Relaxed structures: Pnma Co2Si(101) on Pnma Ir3Si4(100)

2 cells of Co2Si(101) on 3 of Ir3Si4(100), with [010] along [010]; the film is strained by +2.5% and +0.9% in the plane and −1.2% along its normal. The learned potential PET-MAD placed the film on the substrate, for up to three pairs of terminations. DFT then relaxed up to 6 Å on each side of the interface, with the rest of the substrate held and the rest of the film rigid, and the same atoms of each slab alone.

The interface (48 Co, 36 Ir and 72 Si atoms), relaxed in r2SCAN+rVV10:
156
Lattice="3.691 0 0 0 17.3704 0 0 0 43.2" pbc="T T F"
Si 2.769 2.576 7.011
Si 2.769 8.366 7.011
Si 2.769 14.156 7.011
Ir 0.922 1.188 7.35
Ir 0.922 6.978 7.35
Ir 0.922 12.768 7.35
Ir 2.767 4.546 8.406
Ir 2.767 10.336 8.406
Ir 2.767 16.126 8.406
Si 0.922 3.057 8.745
Si 0.922 8.847 8.745
Si 0.922 14.637 8.745
Si 0.924 0.388 9.514
Si 0.924 6.178 9.514
Si 0.924 11.968 9.514
Si 2.769 3.535 10.514
Si 2.769 9.325 10.514
Si 2.769 15.115 10.514
Ir 2.766 0.009 11.136
Ir 0.922 2.257 11.098
Ir 2.766 5.8 11.136
Ir 0.922 8.047 11.098
Ir 2.766 11.59 11.136
Ir 0.922 13.837 11.098
Si 0.923 4.536 12.142
Si 0.923 10.326 12.142
Si 0.923 16.116 12.142
Si 2.768 1.641 12.895
Si 2.768 7.431 12.895
Si 2.768 13.221 12.895
Ir 0.923 2.893 13.911
Ir 0.923 8.683 13.911
Ir 0.923 14.473 13.911
Ir 2.768 5.17 13.952
Ir 2.768 10.96 13.952
Ir 2.768 16.75 13.952
Si 0.923 0.646 14.524
Si 0.923 6.436 14.524
Si 0.923 12.226 14.524
Si 2.768 3.342 15.522
Si 2.768 9.132 15.522
Si 2.768 14.922 15.522
Si 2.768 0.152 16.296
Si 2.768 5.942 16.296
Si 2.768 11.732 16.296
Ir 0.923 1.764 16.641
Ir 0.923 7.555 16.641
Ir 0.923 13.345 16.641
Ir 2.768 4.026 17.826
Ir 2.768 9.816 17.826
Ir 2.768 15.606 17.826
Si 0.923 5.638 18.17
Si 0.923 11.428 18.17
Si 0.923 17.218 18.17
Si 0.923 2.448 18.945
Si 0.923 8.238 18.945
Si 0.923 14.028 18.945
Si 2.768 5.157 19.932
Si 2.768 10.957 19.973
Si 2.768 16.724 19.962
Ir 0.922 0.627 20.466
Ir 2.768 2.909 20.501
Ir 0.922 6.421 20.48
Ir 2.768 8.709 20.549
Ir 0.923 12.205 20.545
Ir 2.769 14.48 20.6
Si 0.923 4.095 21.534
Si 0.923 9.932 21.649
Si 0.923 15.717 21.621
Si 2.768 7.074 22.278
Si 2.769 1.431 22.352
Si 2.768 12.911 22.473
Ir 0.923 0.136 23.199
Ir 0.923 5.786 23.227
Ir 2.768 3.616 23.344
Ir 2.767 9.256 23.356
Ir 0.923 11.617 23.395
Ir 2.768 15.171 23.414
Si 0.922 7.928 24.166
Si 0.922 13.915 24.23
Si 0.922 2.425 24.305
Si 2.768 17.291 24.606
Si 2.769 5.854 24.695
Si 2.768 11.088 24.906
Co 0.923 9.544 25.628
Co 0.923 0.534 25.82
Si 2.768 3.829 25.822
Co 0.923 5.612 26.025
Co 2.769 7.659 25.994
Co 0.923 11.901 26.18
Si 2.768 13.232 26.326
Co 2.768 16.043 26.303
Co 0.923 14.405 26.405
Co 0.923 2.933 26.581
Si 2.768 1.281 26.879
Si 2.768 9.796 26.967
Si 0.923 7.552 27.416
Si 0.923 16.334 27.599
Co 2.769 5.814 27.78
Co 2.768 14.5 28.114
Co 0.923 9.924 28.184
Co 2.768 11.787 28.187
Co 0.923 1.219 28.253
Co 2.768 3.11 28.264
Si 0.923 4.498 28.358
Si 0.923 13.11 28.396
Co 2.768 8.175 28.672
Co 2.768 16.9 28.773
Co 0.923 6.504 29.497
Co 0.923 15.146 29.616
Si 2.768 1.547 29.939
Si 2.768 10.192 29.903
Co 0.923 2.915 30.081
Co 2.769 4.796 30.059
Co 0.923 11.557 30.071
Co 2.769 13.409 30.15
Co 0.923 0.207 30.428
Co 0.923 8.883 30.392
Si 2.768 7.116 30.709
Si 2.768 15.787 30.751
Si 0.924 4.777 31.458
Si 0.924 13.463 31.458
Co 2.768 2.975 31.802
Co 2.768 11.66 31.802
Co 2.768 0.298 32.14
Co 0.923 7.118 32.089
Co 2.768 8.983 32.14
Co 0.923 15.803 32.089
Si 0.923 1.654 32.285
Si 0.923 10.34 32.285
Co 2.768 5.403 32.586
Co 2.768 14.088 32.586
Co 0.921 3.647 33.443
Co 0.921 12.333 33.443
Si 2.768 7.39 33.815
Si 2.768 16.075 33.815
Co 0.922 0.071 33.963
Co 2.769 1.953 34.007
Co 0.922 8.756 33.963
Co 2.769 10.638 34.007
Co 0.923 6.033 34.247
Co 0.923 14.718 34.247
Si 2.767 4.364 34.575
Si 2.767 13.05 34.575
Si 0.923 1.737 35.55
Si 0.923 10.422 35.55
Co 2.768 0.188 35.716
Co 2.768 8.873 35.716
Co 0.922 4.245 35.896
Co 2.769 6.219 35.938
Co 0.922 12.931 35.896
Co 2.769 14.904 35.938
Si 0.924 7.522 36.038
Si 0.924 16.207 36.038
Co 2.767 2.837 36.249
Co 2.767 11.522 36.249

The strained slab of Pnma Co2Si(101) alone (48 Co and 24 Si atoms), relaxed in r2SCAN+rVV10:
72
Lattice="3.691 0 0 0 17.3704 0 0 0 24" pbc="T T F"
Co 0.923 0.308 6.847
Co 0.923 8.993 6.847
Si 2.769 4.333 6.985
Si 2.769 13.019 6.985
Co 0.923 5.665 7.167
Co 2.769 7.657 7.196
Co 0.923 14.35 7.167
Co 2.769 16.343 7.197
Co 0.923 3.032 7.399
Co 0.923 11.717 7.399
Si 2.769 1.514 7.466
Si 2.769 10.197 7.468
Si 0.923 7.513 8.539
Si 0.923 16.199 8.539
Co 2.769 5.857 8.817
Co 2.769 14.543 8.817
Co 0.923 1.259 9.084
Co 2.769 3.104 9.147
Co 0.923 9.944 9.084
Co 2.769 11.79 9.147
Si 0.923 4.484 9.269
Si 0.923 13.169 9.269
Co 2.768 8.24 9.662
Co 2.768 16.925 9.663
Co 0.923 6.459 10.513
Co 0.923 15.145 10.513
Si 2.768 1.541 10.806
Si 2.768 10.226 10.806
Co 0.923 2.904 10.971
Co 2.769 4.761 10.988
Co 0.923 11.589 10.97
Co 2.769 13.446 10.988
Co 0.923 0.226 11.305
Co 0.923 8.911 11.305
Si 2.768 7.134 11.635
Si 2.768 15.819 11.635
Si 0.924 4.795 12.356
Si 0.924 13.48 12.356
Co 2.768 2.992 12.7
Co 2.768 11.678 12.7
Co 2.768 0.315 13.038
Co 0.923 7.135 12.987
Co 2.768 9 13.038
Co 0.923 15.82 12.987
Si 0.923 1.672 13.183
Si 0.923 10.357 13.183
Co 2.768 5.42 13.484
Co 2.768 14.105 13.484
Co 0.921 3.665 14.341
Co 0.921 12.35 14.341
Si 2.768 7.407 14.713
Si 2.768 16.092 14.713
Co 0.922 0.088 14.861
Co 2.769 1.97 14.905
Co 0.922 8.773 14.861
Co 2.769 10.655 14.905
Co 0.923 6.05 15.145
Co 0.923 14.735 15.145
Si 2.767 4.382 15.473
Si 2.767 13.067 15.473
Si 0.923 1.754 16.448
Si 0.923 10.44 16.448
Co 2.768 0.205 16.614
Co 2.768 8.89 16.614
Co 0.922 4.263 16.794
Co 2.769 6.236 16.836
Co 0.922 12.948 16.794
Co 2.769 14.922 16.836
Si 0.924 7.539 16.936
Si 0.924 16.224 16.936
Co 2.767 2.854 17.147
Co 2.767 11.539 17.147

The interface (48 Co, 36 Ir and 72 Si atoms), relaxed in r2SCAN+rVV10:
156
Lattice="3.691 0 0 0 17.3704 0 0 0 43.2" pbc="T T F"
Si 2.763 1.752 6.851
Si 2.763 7.542 6.851
Si 2.763 13.332 6.851
Ir 2.76 5.164 7.736
Ir 2.76 10.954 7.736
Ir 2.76 16.744 7.736
Ir 0.917 2.943 7.783
Ir 0.917 8.733 7.783
Ir 0.917 14.523 7.783
Si 0.915 0.625 8.177
Si 0.915 6.415 8.177
Si 0.915 12.206 8.177
Si 2.765 3.32 9.308
Si 2.765 9.11 9.308
Si 2.765 14.9 9.308
Si 2.766 0.152 10.021
Si 2.766 5.943 10.021
Si 2.766 11.733 10.021
Ir 0.921 1.72 10.411
Ir 0.921 7.51 10.411
Ir 0.921 13.3 10.411
Ir 2.767 4.027 11.587
Ir 2.767 9.817 11.587
Ir 2.767 15.607 11.587
Si 0.923 5.638 11.932
Si 0.923 11.428 11.932
Si 0.923 17.218 11.932
Si 0.923 2.448 12.706
Si 0.923 8.238 12.706
Si 0.923 14.028 12.706
Si 2.768 5.144 13.704
Si 2.768 10.934 13.704
Si 2.768 16.724 13.704
Ir 0.923 0.62 14.276
Ir 2.768 2.897 14.317
Ir 0.923 6.41 14.276
Ir 2.768 8.687 14.317
Ir 0.923 12.2 14.276
Ir 2.768 14.477 14.317
Si 0.923 4.149 15.333
Si 0.923 9.939 15.333
Si 0.923 15.729 15.333
Si 2.768 1.254 16.086
Si 2.768 7.044 16.086
Si 2.768 12.834 16.086
Ir 0.923 0.002 17.102
Ir 2.768 3.515 17.142
Ir 0.923 5.792 17.102
Ir 2.768 9.306 17.142
Ir 0.923 11.582 17.102
Ir 2.768 15.096 17.142
Si 0.923 2.249 17.715
Si 0.923 8.039 17.715
Si 0.923 13.829 17.715
Si 2.768 5.343 18.713
Si 2.768 11.133 18.713
Si 2.768 16.924 18.713
Si 2.768 2.731 19.477
Si 2.769 8.539 19.502
Si 2.769 14.303 19.489
Ir 0.923 1.118 19.809
Ir 0.923 6.92 19.834
Ir 0.923 12.674 19.829
Ir 2.768 4.625 21.005
Ir 2.769 16.241 20.986
Ir 2.768 10.446 21.052
Si 0.923 14.595 21.329
Si 0.923 3.022 21.355
Si 0.923 8.84 21.388
Si 0.924 0.438 22.082
Si 0.923 6.212 22.121
Si 0.924 11.967 22.203
Si 2.769 3.453 23.137
Si 2.769 15.055 23.073
Si 2.769 9.358 23.196
Ir 2.769 0.026 23.68
Ir 0.923 2.231 23.697
Ir 2.769 5.801 23.668
Ir 0.923 13.842 23.65
Ir 0.923 8.018 23.754
Ir 2.769 11.549 23.936
Si 0.924 16.151 24.447
Si 0.923 4.445 24.481
Si 0.924 10.241 24.867
Si 2.769 7.691 25.532
Co 0.924 6.136 25.817
Co 2.77 1.495 26.033
Si 2.769 16.627 25.976
Co 0.924 12.199 26.061
Co 0.924 14.804 26.136
Co 2.769 10.259 26.205
Si 2.77 13.463 26.181
Co 0.924 3.445 26.382
Si 2.769 4.761 26.55
Co 0.924 8.553 26.58
Co 0.924 17.117 26.994
Co 2.77 6.788 27.577
Si 0.924 10.556 27.811
Co 2.77 15.346 27.755
Si 0.924 1.8 27.878
Co 2.77 11.901 28.02
Co 2.77 3.125 28.127
Co 0.924 5.09 28.132
Co 0.924 13.664 28.161
Co 2.77 0.509 28.434
Co 2.77 9.22 28.374
Si 0.924 7.488 28.684
Si 0.924 15.97 28.887
Si 2.769 5.048 29.489
Si 2.769 13.675 29.492
Co 0.924 3.284 29.814
Co 0.924 11.909 29.785
Co 0.924 0.578 30.137
Co 2.77 7.401 30.09
Co 0.924 9.264 30.137
Co 2.77 16.081 30.168
Si 2.77 1.943 30.316
Si 2.77 10.616 30.308
Co 0.924 5.699 30.644
Co 0.924 14.347 30.655
Co 2.768 3.967 31.492
Co 2.768 12.652 31.492
Si 0.924 7.674 31.817
Si 0.924 16.36 31.817
Co 2.77 0.344 31.999
Co 0.924 2.228 32.007
Co 2.77 9.029 31.999
Co 0.924 10.913 32.007
Co 2.77 6.362 32.323
Co 2.77 15.047 32.323
Si 0.924 4.567 32.643
Si 0.924 13.252 32.643
Si 2.771 2.236 33.334
Si 2.771 10.921 33.334
Co 0.924 0.437 33.711
Co 0.924 9.122 33.711
Co 2.77 4.591 34.017
Co 0.923 6.421 34.041
Co 2.77 13.276 34.017
Co 0.923 15.106 34.041
Si 2.771 7.797 34.249
Si 2.771 16.482 34.249
Co 0.924 2.902 34.478
Co 0.924 11.588 34.478
Co 2.768 1.149 35.317
Co 2.768 9.834 35.317
Si 0.923 4.863 35.772
Co 2.766 6.179 35.822
Co 0.929 8.105 35.808
Si 0.923 13.548 35.772
Co 2.766 14.864 35.822
Co 0.929 16.79 35.808
Co 2.773 3.438 36.114
Co 2.773 12.123 36.114
Si 0.923 1.718 36.392
Si 0.923 10.403 36.392

The strained slab of Pnma Co2Si(101) alone (48 Co and 24 Si atoms), relaxed in r2SCAN+rVV10:
72
Lattice="3.691 0 0 0 17.3704 0 0 0 24" pbc="T T F"
Si 2.77 7.841 6.671
Si 2.77 16.526 6.671
Co 0.925 6.11 6.944
Co 0.925 14.796 6.944
Co 2.77 1.477 7.244
Si 2.771 4.676 7.234
Co 2.77 10.162 7.244
Si 2.771 13.362 7.234
Co 0.926 3.364 7.252
Co 0.926 12.05 7.252
Co 0.925 8.402 7.743
Co 0.925 17.088 7.743
Co 2.771 6.654 8.601
Co 2.771 15.339 8.601
Si 0.925 1.761 8.809
Si 0.925 10.447 8.808
Co 2.771 3.131 9.04
Co 0.925 4.98 9.044
Co 2.771 11.817 9.04
Co 0.925 13.665 9.044
Co 2.771 0.434 9.355
Co 2.771 9.119 9.355
Si 0.925 7.343 9.727
Si 0.925 16.029 9.727
Si 2.771 5.002 10.413
Si 2.771 13.687 10.413
Co 0.925 3.233 10.732
Co 0.925 11.918 10.732
Co 0.925 0.546 11.076
Co 2.771 7.353 11.069
Co 0.925 9.231 11.076
Co 2.771 16.038 11.069
Si 2.771 1.904 11.244
Si 2.771 10.589 11.244
Co 0.925 5.648 11.574
Co 0.925 14.333 11.574
Co 2.769 3.932 12.423
Co 2.769 12.617 12.423
Si 0.926 7.64 12.748
Si 0.926 16.325 12.748
Co 2.771 0.309 12.93
Co 0.925 2.193 12.938
Co 2.771 8.994 12.93
Co 0.925 10.878 12.938
Co 2.771 6.327 13.254
Co 2.771 15.013 13.254
Si 0.925 4.532 13.574
Si 0.925 13.217 13.574
Si 2.772 2.201 14.265
Si 2.772 10.886 14.265
Co 0.925 0.402 14.642
Co 0.925 9.088 14.642
Co 2.771 4.556 14.948
Co 2.771 13.241 14.948
Co 0.924 6.386 14.972
Co 0.924 15.071 14.972
Si 2.772 7.762 15.18
Si 2.772 16.448 15.18
Co 0.925 2.868 15.409
Co 0.925 11.553 15.409
Co 2.769 1.115 16.248
Co 2.769 9.8 16.248
Si 0.924 4.828 16.703
Co 0.93 8.07 16.739
Si 0.924 13.514 16.703
Co 0.93 16.755 16.739
Co 2.767 6.144 16.754
Co 2.767 14.829 16.754
Co 2.774 3.404 17.045
Co 2.774 12.089 17.045
Si 0.923 1.683 17.323
Si 0.923 10.368 17.323

The interface (48 Co, 36 Ir and 72 Si atoms), relaxed in r2SCAN+rVV10:
156
Lattice="3.691 0 0 0 17.3704 0 0 0 43.2" pbc="T T F"
Si 0.919 0.451 6.832
Si 0.919 6.241 6.832
Si 0.919 12.031 6.832
Si 2.765 3.456 7.741
Si 2.765 9.246 7.741
Si 2.765 15.036 7.741
Ir 2.764 5.743 8.315
Ir 2.764 11.533 8.315
Ir 2.764 17.323 8.315
Ir 0.918 2.203 8.391
Ir 0.918 7.993 8.391
Ir 0.918 13.783 8.391
Si 0.918 4.491 9.326
Si 0.918 10.281 9.326
Si 0.918 16.071 9.326
Si 2.765 1.642 10.11
Si 2.765 7.432 10.11
Si 2.765 13.222 10.11
Ir 0.918 2.914 11.172
Ir 2.766 5.169 11.165
Ir 0.918 8.704 11.172
Ir 2.766 10.959 11.165
Ir 0.918 14.494 11.172
Ir 2.766 16.749 11.165
Si 0.921 0.644 11.734
Si 0.921 6.434 11.734
Si 0.921 12.224 11.734
Si 2.768 3.342 12.742
Si 2.768 9.132 12.742
Si 2.768 14.922 12.742
Si 2.768 0.152 13.517
Si 2.768 5.942 13.517
Si 2.768 11.732 13.517
Ir 0.923 1.764 13.861
Ir 0.923 7.555 13.861
Ir 0.923 13.345 13.861
Ir 2.768 4.026 15.046
Ir 2.768 9.816 15.046
Ir 2.768 15.606 15.046
Si 0.923 5.638 15.391
Si 0.923 11.428 15.391
Si 0.923 17.218 15.391
Si 0.923 2.448 16.165
Si 0.923 8.238 16.165
Si 0.923 14.028 16.165
Si 2.768 5.144 17.163
Si 2.768 10.934 17.163
Si 2.768 16.724 17.163
Ir 0.923 0.62 17.735
Ir 0.923 6.41 17.735
Ir 0.923 12.2 17.735
Ir 2.768 2.897 17.776
Ir 2.768 8.687 17.776
Ir 2.768 14.477 17.776
Si 0.923 4.149 18.792
Si 0.923 9.939 18.792
Si 0.923 15.729 18.792
Si 2.768 12.825 19.548
Si 2.768 1.283 19.589
Si 2.768 7.049 19.553
Ir 0.922 11.566 20.544
Ir 0.922 0.006 20.588
Ir 0.923 5.794 20.555
Ir 2.768 9.311 20.566
Ir 2.768 15.082 20.572
Ir 2.768 3.527 20.651
Si 0.922 8.051 21.177
Si 0.922 13.8 21.18
Si 0.922 2.244 21.265
Si 2.768 5.441 22.195
Si 2.768 11.134 22.167
Si 2.768 16.939 22.155
Si 2.768 8.548 22.917
Si 2.768 14.321 22.891
Si 2.768 2.86 22.998
Ir 0.922 6.966 23.26
Ir 0.923 12.758 23.292
Ir 0.923 1.394 23.463
Ir 2.768 16.275 24.341
Ir 2.768 10.479 24.386
Ir 2.768 4.991 24.536
Si 0.922 14.73 24.526
Si 0.922 3.486 24.642
Si 0.922 9.024 24.78
Co 0.922 7.012 25.735
Co 0.922 16.127 26.135
Si 2.768 12.135 26.209
Co 2.768 0.279 26.448
Co 0.922 2.031 26.358
Si 2.768 3.286 26.427
Co 2.768 8.771 26.367
Co 0.922 10.785 26.358
Co 0.922 13.46 26.471
Co 0.922 4.656 26.619
Si 2.768 6.381 26.842
Si 2.768 15.136 26.951
Si 0.922 8.858 27.702
Si 0.922 0.239 27.831
Co 2.768 10.602 28.055
Co 2.768 1.914 28.166
Co 0.922 6.506 28.284
Co 2.768 13.299 28.32
Co 2.768 4.629 28.377
Co 0.922 15.164 28.392
Si 0.923 11.941 28.5
Si 0.922 3.268 28.583
Co 2.768 8.188 28.861
Co 2.768 16.87 28.922
Co 0.922 9.942 29.723
Co 0.922 1.29 29.804
Si 2.768 6.214 30.059
Si 2.768 14.859 30.053
Co 0.922 4.86 30.231
Co 2.768 11.654 30.235
Co 0.922 13.506 30.208
Co 2.768 3.001 30.282
Co 0.922 7.522 30.536
Co 0.922 16.193 30.576
Si 2.768 0.607 30.904
Si 2.768 9.29 30.864
Si 0.923 2.951 31.612
Si 0.923 11.636 31.612
Co 2.768 4.753 31.957
Co 2.768 13.438 31.957
Co 0.922 0.611 32.244
Co 0.922 9.296 32.244
Co 2.768 7.431 32.295
Co 2.768 16.116 32.295
Si 0.923 6.074 32.439
Si 0.923 14.759 32.439
Co 2.768 2.325 32.741
Co 2.768 11.011 32.741
Co 0.921 4.081 33.598
Co 0.921 12.766 33.598
Si 2.768 0.339 33.97
Si 2.768 9.024 33.97
Co 0.921 7.658 34.117
Co 0.921 16.343 34.117
Co 2.768 5.776 34.162
Co 2.768 14.461 34.162
Co 0.922 1.696 34.401
Co 0.922 10.381 34.401
Si 2.767 3.364 34.73
Si 2.767 12.049 34.73
Si 0.922 5.991 35.704
Si 0.922 14.677 35.704
Co 2.767 7.54 35.87
Co 2.767 16.226 35.87
Co 2.769 1.509 36.093
Co 0.921 3.483 36.05
Co 2.769 10.194 36.093
Co 0.921 12.168 36.05
Si 0.923 0.206 36.193
Si 0.923 8.892 36.193
Co 2.766 4.892 36.403
Co 2.766 13.577 36.403
